Relaxed structures: I41/a CaWO4(001) on Pm-3m LaAlO3(100)

2 cells of CaWO4(001) on 4 of LaAlO3(100), with [110] along [010]; the film is strained by +2.2% and +2.2% in the plane and −1.7% along its normal. The learned potential PET-MAD placed the film on the substrate, for up to three pairs of terminations. DFT then relaxed up to 6 Å on each side of the interface, with the rest of the substrate held and the rest of the film rigid, and the same atoms of each slab alone.

The strained slab of I41/a CaWO4(001) alone (14 Ca, 56 O and 14 W atoms), relaxed in r2SCAN+rVV10:
84
Lattice="7.5497 0 0 0 7.5497 0 0 0 32" pbc="T T F"
O 2.33 1.703 6.752
O 5.199 2.083 6.752
O 6.104 5.478 6.752
O 1.423 5.859 6.752
W 3.765 1.893 7.751
Ca 7.543 1.892 7.781
Ca 3.768 5.667 7.781
W 7.539 5.668 7.751
O 4.04 0.315 8.636
O 3.493 3.471 8.636
O 0.265 4.09 8.636
O 7.268 7.246 8.637
O 1.607 1.505 9.496
O 5.931 2.279 9.495
O 5.382 5.28 9.496
O 2.156 6.054 9.495
W 1.886 0.005 10.45
Ca 5.658 0.005 10.433
Ca 1.883 3.78 10.433
W 5.661 3.78 10.45
O 3.351 0.32 11.428
O 4.2 3.464 11.433
O 7.126 4.095 11.428
O 0.425 7.239 11.433
O 6.095 1.584 12.233
O 1.458 2.196 12.236
O 2.321 5.359 12.233
O 5.233 5.971 12.236
W 0.001 1.889 13.231
Ca 3.776 1.888 13.233
Ca 0.001 5.663 13.233
W 3.776 5.664 13.231
O 0.303 0.434 14.232
O 7.238 3.346 14.225
O 4.078 4.209 14.232
O 3.463 7.12 14.225
O 5.35 1.457 15.008
O 2.19 2.324 15
O 1.575 5.231 15.008
O 5.965 6.099 15
Ca 1.888 0.003 15.999
W 5.663 0.002 16.003
W 1.888 3.776 16.003
Ca 5.662 3.777 15.999
O 7.122 0.309 16.997
O 0.431 3.471 17
O 3.347 4.084 16.997
O 4.206 7.246 17
O 2.321 1.584 17.768
O 5.233 2.196 17.771
O 6.095 5.359 17.768
O 1.458 5.971 17.771
Ca 0.001 1.888 18.769
W 3.776 1.889 18.767
W 0.001 5.664 18.767
Ca 3.776 5.663 18.769
O 4.078 0.434 19.767
O 3.463 3.346 19.761
O 0.303 4.209 19.767
O 7.238 7.12 19.761
O 1.558 1.467 20.582
O 5.987 2.311 20.579
O 5.332 5.242 20.582
O 2.212 6.086 20.579
W 1.886 0.001 21.553
Ca 5.66 0 21.585
Ca 1.885 3.775 21.585
W 5.661 3.776 21.553
O 3.382 0.287 22.504
O 4.164 3.486 22.501
O 7.157 4.062 22.504
O 0.39 7.261 22.501
O 5.973 1.604 23.394
O 1.572 2.167 23.392
O 2.198 5.379 23.394
O 5.347 5.942 23.392
Ca 3.772 1.883 24.234
Ca 7.546 5.658 24.234
W 7.548 1.882 24.278
W 3.773 5.657 24.278
O 0.195 0.43 25.256
O 7.358 3.332 25.26
O 3.97 4.205 25.256
O 3.583 7.106 25.26

The interface (20 Al, 14 Ca, 20 La, 116 O and 14 W atoms), relaxed in r2SCAN+rVV10:
184
Lattice="7.5497 0 0 0 7.5497 0 0 0 51.2" pbc="T T F"
O 0.111 2.016 6.798
O 3.663 2.019 6.797
O 0.109 5.532 6.798
O 3.662 5.53 6.798
O 5.662 7.549 6.81
Al 5.663 1.917 6.852
O 5.663 3.774 6.899
Al 5.663 5.633 6.852
Al 1.887 1.713 6.958
Al 1.886 5.838 6.958
O 1.888 0 7.088
La 3.849 0.001 8.679
La 7.475 0.002 8.678
O 5.661 1.831 8.694
O 1.887 2.134 8.702
La 3.841 3.777 8.673
La 7.483 3.776 8.673
O 1.887 5.41 8.701
O 5.661 5.715 8.695
O 1.886 7.548 10.467
Al 1.888 1.913 10.585
O 3.782 1.868 10.583
Al 5.662 1.879 10.603
O 7.543 1.874 10.583
O 5.661 3.774 10.552
Al 1.888 5.634 10.585
O 3.781 5.678 10.582
Al 5.662 5.668 10.603
O 7.543 5.672 10.582
O 5.666 7.549 10.612
O 1.892 3.774 10.719
La 0 0 12.465
La 3.775 0 12.465
O 1.887 1.887 12.465
O 5.662 1.887 12.465
La 0 3.775 12.465
La 3.775 3.775 12.465
O 1.887 5.662 12.465
O 5.662 5.662 12.465
O 1.887 0 14.353
O 5.662 0 14.353
O 0 1.887 14.353
Al 1.887 1.887 14.353
O 3.775 1.887 14.353
Al 5.662 1.887 14.353
O 1.887 3.775 14.353
O 5.662 3.775 14.353
O 0 5.662 14.353
Al 1.887 5.662 14.353
O 3.775 5.662 14.353
Al 5.662 5.662 14.353
La 0 0 16.24
La 3.775 0 16.24
O 1.887 1.887 16.24
O 5.662 1.887 16.24
La 0 3.775 16.24
La 3.775 3.775 16.24
O 1.887 5.662 16.24
O 5.662 5.662 16.24
O 1.887 0 18.128
O 5.662 0 18.128
O 0 1.887 18.128
Al 1.887 1.887 18.128
O 3.775 1.887 18.128
Al 5.662 1.887 18.128
O 1.887 3.775 18.128
O 5.662 3.775 18.128
O 0 5.662 18.128
Al 1.887 5.662 18.128
O 3.775 5.662 18.128
Al 5.662 5.662 18.128
O 5.681 1.816 20.023
O 1.877 1.992 20.03
La 0.001 3.778 20.007
La 3.767 3.78 20.015
O 1.907 5.572 20.027
O 5.655 5.72 20.019
La 3.781 7.545 20.014
La 7.536 7.547 20.014
O 1.827 0.017 21.74
O 5.604 3.757 21.766
O 3.767 1.823 21.902
Al 1.898 1.875 21.924
Al 5.655 1.892 21.926
O 0.024 5.605 21.88
Al 5.668 5.642 21.913
Al 1.89 5.7 21.94
O 3.765 5.742 21.925
O 5.726 0 22.001
O 0.017 1.951 21.961
O 1.946 3.781 22.128
O 5.708 5.47 23.739
La 0.027 0.028 23.788
La 3.748 0.019 23.78
O 5.631 1.988 23.822
La 3.802 3.773 23.828
La 7.504 3.763 23.76
O 1.953 1.576 23.852
O 1.884 6.034 23.861
O 1.786 3.813 25.279
O 0.081 1.858 25.689
O 3.733 2.203 25.792
O 4.217 5.518 25.874
O 7.047 6.051 25.929
W 1.883 2.107 26.224
O 2.116 0.305 26.551
Ca 1.885 5.6 26.629
Ca 5.69 1.836 26.885
W 5.64 5.645 26.934
O 6.076 4.056 27.68
O 1.71 2.982 27.785
O 5.352 7.148 27.87
O 3.584 5.103 28.529
O 0.416 6.019 28.581
O 7.261 1.33 28.663
O 4.223 2.141 28.7
Ca 0.154 3.606 29.504
W 3.862 3.648 29.568
W 0.07 7.44 29.618
Ca 3.891 7.456 29.647
O 1.615 0.252 30.475
O 5.339 4.009 30.522
O 2.398 3.357 30.566
O 6.157 7.088 30.61
O 4.309 1.468 31.352
O 7.222 2.079 31.354
O 0.535 5.242 31.352
O 3.447 5.854 31.354
Ca 1.989 1.772 32.352
W 5.765 1.773 32.35
W 1.99 5.547 32.35
Ca 5.764 5.547 32.352
O 5.452 3.229 33.344
O 1.677 7.004 33.344
O 6.067 0.318 33.351
O 2.292 4.092 33.351
O 3.564 1.34 34.127
O 0.404 2.207 34.118
O 7.339 5.115 34.127
O 4.179 5.982 34.118
W 0.102 3.66 35.122
Ca 3.876 3.661 35.118
Ca 0.102 7.436 35.118
W 3.877 7.434 35.122
O 5.336 0.192 36.115
O 6.195 3.355 36.119
O 1.561 3.967 36.115
O 2.42 7.13 36.119
O 0.535 1.468 36.887
O 3.447 2.079 36.89
O 4.309 5.242 36.887
O 7.222 5.854 36.89
W 1.99 1.773 37.886
Ca 5.764 1.772 37.887
Ca 1.989 5.547 37.887
W 5.765 5.547 37.886
O 2.292 0.318 38.886
O 1.677 3.229 38.879
O 6.067 4.092 38.886
O 5.452 7.004 38.879
O 7.321 1.35 39.701
O 4.201 2.194 39.697
O 3.546 5.125 39.701
O 0.426 5.969 39.697
Ca 0.1 3.658 40.704
W 3.875 3.659 40.672
W 0.1 7.434 40.672
Ca 3.874 7.433 40.704
O 1.596 0.171 41.623
O 2.378 3.369 41.62
O 5.37 3.945 41.623
O 6.153 7.144 41.62
O 4.186 1.487 42.513
O 7.336 2.05 42.511
O 0.412 5.262 42.513
O 3.561 5.825 42.511
Ca 1.986 1.767 43.352
W 5.762 1.765 43.397
W 1.987 5.54 43.397
Ca 5.761 5.541 43.352
O 5.958 0.313 44.375
O 5.572 3.215 44.378
O 2.184 4.088 44.375
O 1.797 6.99 44.378

The interface (20 Al, 14 Ca, 20 La, 116 O and 14 W atoms), relaxed in r2SCAN+rVV10:
184
Lattice="7.5497 0 0 0 7.5497 0 0 0 53.76" pbc="T T F"
O 5.934 1.886 7.166
O 5.935 5.662 7.167
La 7.214 0.001 7.377
La 7.213 3.775 7.377
O 1.81 0 8.857
O 1.813 3.774 8.859
O 0.097 1.887 9.012
Al 5.506 1.888 9.01
O 0.097 5.66 9.012
Al 5.505 5.664 9.009
O 5.716 3.775 9.15
O 5.719 0 9.15
Al 1.943 1.887 9.195
Al 1.943 5.662 9.195
O 3.733 5.665 9.25
O 3.734 1.888 9.251
La 3.81 0.002 10.941
La 3.811 3.779 10.939
La 7.515 0.005 10.975
O 1.842 1.884 10.996
O 5.708 1.887 10.963
La 7.513 3.778 10.975
O 1.843 5.661 10.996
O 5.706 5.66 10.963
O 1.887 0 12.861
O 5.662 0 12.861
O 0 1.887 12.861
Al 1.887 1.887 12.861
O 3.775 1.887 12.861
Al 5.662 1.887 12.861
O 1.887 3.775 12.861
O 5.662 3.775 12.861
O 0 5.662 12.861
Al 1.887 5.662 12.861
O 3.775 5.662 12.861
Al 5.662 5.662 12.861
La 0 0 14.748
La 3.775 0 14.748
O 1.887 1.887 14.748
O 5.662 1.887 14.748
La 0 3.775 14.748
La 3.775 3.775 14.748
O 1.887 5.662 14.748
O 5.662 5.662 14.748
O 1.887 0 16.636
O 5.662 0 16.636
O 0 1.887 16.636
Al 1.887 1.887 16.636
O 3.775 1.887 16.636
Al 5.662 1.887 16.636
O 1.887 3.775 16.636
O 5.662 3.775 16.636
O 0 5.662 16.636
Al 1.887 5.662 16.636
O 3.775 5.662 16.636
Al 5.662 5.662 16.636
La 0 0 18.523
La 3.775 0 18.523
O 1.887 1.887 18.523
O 5.662 1.887 18.523
La 0 3.775 18.523
La 3.775 3.775 18.523
O 1.887 5.662 18.523
O 5.662 5.662 18.523
Al 1.893 1.889 20.401
O 3.772 1.867 20.352
Al 5.651 1.888 20.41
O 1.901 3.781 20.424
O 5.645 3.776 20.42
O 0.005 5.644 20.41
Al 1.881 5.662 20.417
O 3.77 5.681 20.424
Al 5.669 5.662 20.399
O 1.865 7.544 20.432
O 5.682 7.549 20.418
O 7.547 1.906 20.456
O 1.994 1.895 22.269
O 5.537 1.887 22.306
La 0.014 3.798 22.348
La 3.756 3.807 22.314
O 5.66 5.664 22.274
La 0.012 7.527 22.347
La 3.755 7.519 22.307
O 1.907 5.657 22.353
O 7.533 1.885 24.008
Al 1.802 1.885 24.058
Al 5.704 1.891 24.1
Al 5.712 5.659 24.079
O 7.502 5.666 24.077
O 1.935 0.053 24.182
O 1.928 3.721 24.2
O 3.882 5.658 24.203
Al 1.749 5.668 24.307
O 5.577 0.024 24.363
O 3.765 1.895 24.411
O 5.58 3.754 24.363
La 3.505 3.787 26.032
La 3.549 7.536 26.02
O 2.182 5.67 26.068
O 2.682 1.879 27.004
O 5.437 0.398 28.088
O 5.681 3.362 28.11
O 2.127 4.225 28.407
O 2.611 6.99 28.43
Ca 2.045 1.831 29.074
W 5.682 1.86 29.08
W 2.161 5.633 29.439
Ca 5.847 5.626 29.368
O 7.276 1.601 29.886
O 0.476 5.954 30.092
O 4.25 2.064 30.154
O 3.683 5.335 30.416
O 2.423 0.15 31.041
O 1.612 3.458 30.991
O 6.221 4.007 30.982
O 5.46 7.213 31.018
Ca 0.14 7.523 31.923
Ca 3.936 3.625 31.988
W 0.14 3.719 31.97
W 3.939 7.427 31.974
O 4.231 1.361 32.937
O 7.364 2.215 32.895
O 0.465 5.187 32.943
O 3.64 6.017 33.031
O 1.725 0.348 33.743
O 2.337 3.26 33.746
O 5.5 4.123 33.743
O 6.112 7.035 33.746
W 2.03 1.803 34.741
Ca 5.804 1.803 34.743
Ca 2.03 5.577 34.743
W 5.805 5.578 34.741
O 3.487 1.49 35.735
O 0.575 2.105 35.742
O 7.262 5.265 35.735
O 4.35 5.88 35.742
O 6.24 0.217 36.51
O 5.373 3.377 36.518
O 2.465 3.992 36.51
O 1.598 7.152 36.518
Ca 0.144 3.69 37.51
W 3.918 3.69 37.513
W 0.143 7.465 37.513
Ca 3.919 7.464 37.51
O 0.45 1.374 38.507
O 3.613 2.233 38.51
O 4.225 5.149 38.507
O 7.387 6.008 38.51
O 5.5 0.348 39.279
O 6.112 3.26 39.281
O 1.725 4.123 39.279
O 2.337 7.035 39.281
Ca 2.03 1.803 40.279
W 5.805 1.803 40.277
W 2.03 5.578 40.277
Ca 5.804 5.577 40.279
O 7.262 1.49 41.271
O 4.35 2.105 41.278
O 3.487 5.265 41.271
O 0.575 5.88 41.278
O 2.452 0.24 42.089
O 1.608 3.36 42.092
O 6.227 4.014 42.089
O 5.383 7.135 42.092
W 0.142 3.688 43.063
Ca 3.916 3.688 43.095
Ca 0.141 7.462 43.095
W 3.917 7.463 43.063
O 4.203 1.409 44.014
O 7.402 2.192 44.011
O 0.428 5.184 44.014
O 3.627 5.966 44.011
O 1.745 0.225 44.904
O 2.308 3.374 44.902
O 5.52 4 44.904
O 6.083 7.149 44.902
Ca 5.799 1.799 45.744
Ca 2.025 5.574 45.744
W 2.023 1.8 45.788
W 5.798 5.575 45.788
O 3.473 1.611 46.77
O 0.571 1.997 46.767
O 7.248 5.385 46.77
O 4.346 5.772 46.767
